Relaxed structures: P212121 BaGeO3(001) on I4/mmm Bi2O2Te(112)

3 cells of BaGeO3(001) on 2 of Bi2O2Te(112), with [010] along [1-10]; the film is strained by +0.8% and −1.3% in the plane and +0.5% along its normal. The learned potential PET-MAD placed the film on the substrate, for up to three pairs of terminations. DFT then relaxed up to 6 Å on each side of the interface, with the rest of the substrate held and the rest of the film rigid, and the same atoms of each slab alone.

The strained slab of P212121 BaGeO3(001) alone (18 Ba, 18 Ge and 54 O atoms), relaxed in r2SCAN+rVV10:
90
Lattice="5.6281 0 0 0 13.8877 0 0 0 30.24" pbc="T T F"
O 2.294 2.66 6.543
O 2.295 7.289 6.543
O 2.295 11.918 6.542
Ba 0.794 0.273 6.984
Ba 0.794 4.902 6.984
Ba 0.794 9.532 6.984
O 5.196 2.656 7.547
O 5.196 7.286 7.548
O 5.196 11.915 7.548
Ge 3.506 2.362 7.7
Ge 3.506 6.991 7.7
Ge 3.506 11.621 7.7
O 3.481 0.563 8.036
O 3.48 5.192 8.037
O 3.48 9.822 8.036
O 3.038 2.873 9.386
O 3.038 7.502 9.386
O 3.038 12.131 9.386
Ge 2.923 0.024 9.66
O 1.22 0.325 9.728
Ge 2.923 4.653 9.66
O 1.22 4.954 9.728
Ge 2.922 9.282 9.66
O 1.22 9.583 9.728
Ba 0.039 2.573 10.465
Ba 0.039 7.202 10.465
Ba 0.039 11.832 10.465
O 3.985 0.366 10.967
O 3.985 4.996 10.967
O 3.985 9.626 10.967
O 1.177 2.779 12.836
O 1.177 7.408 12.836
O 1.177 12.038 12.836
Ba 2.859 0.5 13.331
Ba 2.859 5.13 13.331
Ba 2.859 9.759 13.331
O 4.04 2.735 13.998
O 4.04 7.364 13.998
O 4.04 11.993 13.998
Ge 0.096 3.063 14.142
Ge 0.096 7.692 14.142
Ge 0.096 12.322 14.142
O 0.195 0.217 14.463
O 0.195 4.846 14.463
O 0.195 9.476 14.463
O 0.646 2.539 15.78
O 0.646 7.168 15.78
O 0.646 11.797 15.78
Ge 0.731 0.756 16.101
Ge 0.731 5.386 16.101
Ge 0.731 10.015 16.101
O 2.423 0.487 16.249
O 2.423 5.117 16.249
O 2.423 9.746 16.249
Ba 3.601 2.846 16.906
Ba 3.601 7.475 16.906
Ba 3.601 12.104 16.906
O 5.283 0.404 17.396
O 5.283 5.034 17.396
O 5.283 9.663 17.396
O 2.477 2.69 19.272
O 2.477 7.32 19.272
O 2.477 11.949 19.272
Ba 0.791 0.269 19.775
Ba 0.791 4.899 19.775
Ba 0.791 9.528 19.775
O 5.24 2.645 20.511
O 5.24 7.274 20.511
O 5.24 11.903 20.511
Ge 3.536 2.346 20.581
Ge 3.536 6.975 20.581
Ge 3.536 11.605 20.581
O 3.419 0.565 20.849
O 3.419 5.194 20.849
O 3.419 9.823 20.849
O 2.983 2.884 22.206
O 2.983 7.513 22.206
O 2.983 12.142 22.206
Ge 2.966 0.053 22.543
Ge 2.966 4.682 22.543
Ge 2.966 9.311 22.543
O 1.281 0.35 22.714
O 1.281 4.98 22.714
O 1.281 9.609 22.714
Ba 0.037 2.589 23.267
Ba 0.037 7.218 23.267
Ba 0.037 11.848 23.267
O 4.198 0.348 23.68
O 4.198 4.977 23.68
O 4.198 9.607 23.68
